Relaxed structures: TiN on GaP(110)

The contact is strained to fit the semiconductor's face, in one or more orientations, and the learned potential PET-MAD chose the terminations. DFT then relaxed each cell, with the semiconductor's middle held.

A periodic cell with two interfaces (Ga60N63P60Ti63), relaxed in r2SCAN:
246
Lattice="7.7075 5.45 0 -7.7075 5.45 0 -3.4746 0.5522 45.1661" pbc="T T T"
Ga -1.927 2.725 0
Ga 1.927 2.725 0
P -3.854 4.087 0
P 0 4.088 0
P 3.854 4.088 0
Ga -1.927 8.175 0
Ga 1.927 8.175 0
P 0 9.537 0
P -1.927 1.362 1.927
Ga -7.707 5.45 1.927
Ga -3.854 5.45 1.927
Ga 0 5.45 1.927
Ga 3.854 5.45 1.927
P -5.781 6.812 1.927
P -1.927 6.812 1.927
P 1.927 6.812 1.927
Ga -1.927 2.725 3.854
Ga 1.927 2.725 3.854
P -3.854 4.088 3.854
P 0 4.088 3.854
P 3.854 4.088 3.854
Ga -1.927 8.175 3.854
Ga 1.927 8.175 3.854
P 0 9.537 3.854
P -1.93 1.362 5.788
Ga -7.712 5.448 5.782
Ga -3.857 5.445 5.784
Ga 0 5.449 5.779
Ga 3.85 5.446 5.783
P -5.783 6.808 5.783
P -1.93 6.808 5.782
P 1.925 6.814 5.791
Ga -1.929 2.712 7.733
Ga 1.928 2.714 7.718
P -3.859 4.073 7.71
P 0 4.076 7.699
P 3.845 4.086 7.707
Ga -1.943 8.167 7.714
Ga 1.918 8.163 7.738
P -0.011 9.524 7.703
Ga -7.724 5.441 9.62
Ga -3.866 5.437 9.629
Ga 0.002 5.448 9.61
Ga 3.84 5.441 9.646
P -1.933 6.801 9.646
P -1.943 1.359 9.672
P -5.795 6.8 9.655
P 1.923 6.825 9.688
P -0.032 4.032 11.521
Ga 1.944 2.739 11.581
P -3.864 4.071 11.596
P 3.838 4.1 11.565
Ga -1.982 8.192 11.566
P -0.006 9.514 11.563
Ga -1.958 2.673 11.661
Ga 1.909 8.133 11.698
Ga 0.006 5.748 13.056
Ga -7.741 5.757 13.15
Ga -3.841 5.793 13.152
P -2.002 1.365 13.607
P 1.971 6.742 13.609
P -5.781 6.945 13.632
P -1.878 6.965 13.64
Ga 3.864 5.224 13.675
Ti -2.026 1.604 16.278
N 0.098 1.861 16.336
N -2.452 3.681 16.276
N 1.804 4.264 16.279
Ti 3.974 4.531 16.283
N -5.029 5.46 16.303
N -0.716 6.069 16.324
Ti 1.398 6.448 16.293
Ti -5.494 7.586 16.295
N -3.348 7.916 16.318
Ti -1.203 8.179 16.316
N 0.954 8.536 16.303
N -1.591 10.304 16.286
Ti -4.595 3.373 16.392
Ti -0.294 3.978 16.408
Ti -7.173 5.15 16.405
Ti -2.873 5.782 16.372
N 3.55 6.728 16.35
N -1.183 8.206 18.347
N -2.031 1.546 18.36
Ti 0.105 1.85 18.41
N -4.599 3.366 18.362
Ti -2.458 3.649 18.403
N -0.307 3.974 18.367
Ti 1.857 4.277 18.383
N 3.962 4.575 18.36
N -7.18 5.173 18.364
Ti -5.02 5.509 18.399
N -2.886 5.786 18.36
Ti -0.73 6.098 18.404
N 1.404 6.392 18.356
Ti 3.548 6.662 18.388
N -5.463 7.603 18.359
Ti -3.335 7.927 18.397
Ti 0.954 8.492 18.401
Ti -1.641 10.327 18.382
Ti -2.029 1.556 20.488
N 0.108 1.848 20.503
Ti -4.599 3.363 20.478
N -2.46 3.669 20.506
Ti -0.319 3.965 20.477
N 1.823 4.273 20.504
Ti 3.962 4.578 20.491
Ti -7.175 5.182 20.475
N -5.029 5.479 20.502
Ti -2.887 5.791 20.468
N -0.746 6.085 20.502
Ti 1.392 6.401 20.481
N 3.535 6.694 20.499
Ti -5.466 7.591 20.484
N -3.32 7.905 20.501
Ti -1.173 8.197 20.477
N 0.966 8.512 20.503
N -1.608 10.327 20.499
N -2.032 1.543 22.593
Ti 0.106 1.85 22.586
N -4.602 3.365 22.589
Ti -2.463 3.661 22.59
N -0.317 3.969 22.59
Ti 1.825 4.272 22.595
N 3.963 4.575 22.597
N -7.172 5.179 22.582
Ti -5.035 5.48 22.587
N -2.892 5.784 22.59
Ti -0.746 6.09 22.589
N 1.393 6.389 22.594
Ti 3.533 6.698 22.59
N -5.459 7.602 22.588
Ti -3.316 7.907 22.592
N -1.177 8.211 22.584
Ti 0.961 8.512 22.593
Ti -1.605 10.328 22.589
Ti -2.034 1.557 24.698
N 0.11 1.849 24.681
Ti -4.598 3.352 24.705
N -2.461 3.67 24.674
Ti -0.32 3.971 24.704
N 1.819 4.276 24.676
Ti 3.962 4.572 24.702
Ti -7.172 5.184 24.689
N -5.034 5.481 24.678
Ti -2.893 5.788 24.705
N -0.749 6.086 24.677
Ti 1.391 6.397 24.707
N 3.535 6.69 24.68
Ti -5.451 7.61 24.692
N -3.317 7.903 24.675
Ti -1.185 8.193 24.693
N 0.962 8.511 24.677
N -1.602 10.326 24.678
N -2.023 1.547 26.821
N -4.61 3.363 26.831
Ti -2.471 3.647 26.773
N -0.318 3.972 26.815
Ti 1.82 4.25 26.774
N -7.175 5.181 26.816
Ti -5.067 5.484 26.795
N -2.9 5.778 26.812
Ti -0.739 6.11 26.779
N 1.395 6.391 26.817
Ti 3.551 6.704 26.777
Ti -7.585 7.269 26.794
N -5.459 7.6 26.817
Ti -3.325 7.902 26.766
N -1.183 8.207 26.819
Ti 0.946 8.534 26.775
N -3.735 10.029 26.81
Ti -1.571 10.337 26.794
Ti -0.315 3.981 28.783
Ti -2.89 5.756 28.772
Ti 1.406 6.392 28.808
N -7.585 7.336 28.829
N -3.331 7.917 28.84
Ti -3.719 10.031 28.769
Ti -2.032 1.603 28.886
Ti -4.629 3.334 28.856
N -2.471 3.69 28.874
N 1.827 4.286 28.898
Ti -7.153 5.126 28.89
N -5.02 5.457 28.892
N -0.75 6.065 28.873
N 3.566 6.672 28.851
Ti -5.455 7.656 28.899
Ti -1.216 8.188 28.881
N 0.933 8.521 28.856
N -1.626 10.317 28.894
Ga -7.296 5.805 31.494
P -1.526 7.519 31.538
P 2.375 7.53 31.53
P -1.488 1.862 31.564
P -5.454 7.397 31.566
Ga -3.488 6.335 32.022
Ga 0.412 6.362 32.017
Ga 4.257 6.313 32.115
Ga -1.548 3.253 33.472
Ga -5.414 8.695 33.514
Ga -5.439 3.311 33.601
P -3.464 4.634 33.602
P 0.386 4.639 33.572
P -7.327 4.67 33.6
Ga -1.512 8.757 33.59
P -3.488 10.05 33.651
P -1.537 1.94 35.48
Ga -7.328 6.005 35.522
Ga -3.477 6.006 35.547
Ga 0.381 6.002 35.539
P -5.404 7.374 35.497
P -1.548 7.365 35.514
P 2.313 7.367 35.52
Ga 4.249 6.014 35.56
Ga -1.546 3.275 37.43
Ga -5.394 8.723 37.436
Ga -5.408 3.278 37.454
P -7.328 4.647 37.459
P -3.476 4.636 37.463
P 0.384 4.635 37.456
Ga -1.537 8.725 37.451
P -3.466 10.087 37.469
P -1.544 1.921 39.375
Ga -7.327 6.002 39.385
Ga -3.474 6.003 39.386
Ga 0.382 6.002 39.384
Ga 4.238 6.006 39.389
P -5.399 7.368 39.378
P -1.545 7.364 39.383
P 2.308 7.365 39.384
Ga -5.401 3.277 41.312
Ga -1.548 3.277 41.312
P -7.328 4.64 41.312
P -3.475 4.64 41.312
P 0.379 4.64 41.312
Ga -5.401 8.727 41.312
Ga -1.548 8.727 41.312
P -3.475 10.09 41.312
P -1.548 1.915 43.239
Ga -7.328 6.002 43.239
Ga -3.475 6.002 43.239
Ga 0.379 6.002 43.239
Ga 4.233 6.002 43.239
P -5.401 7.365 43.239
P -1.548 7.365 43.239
P 2.306 7.365 43.239
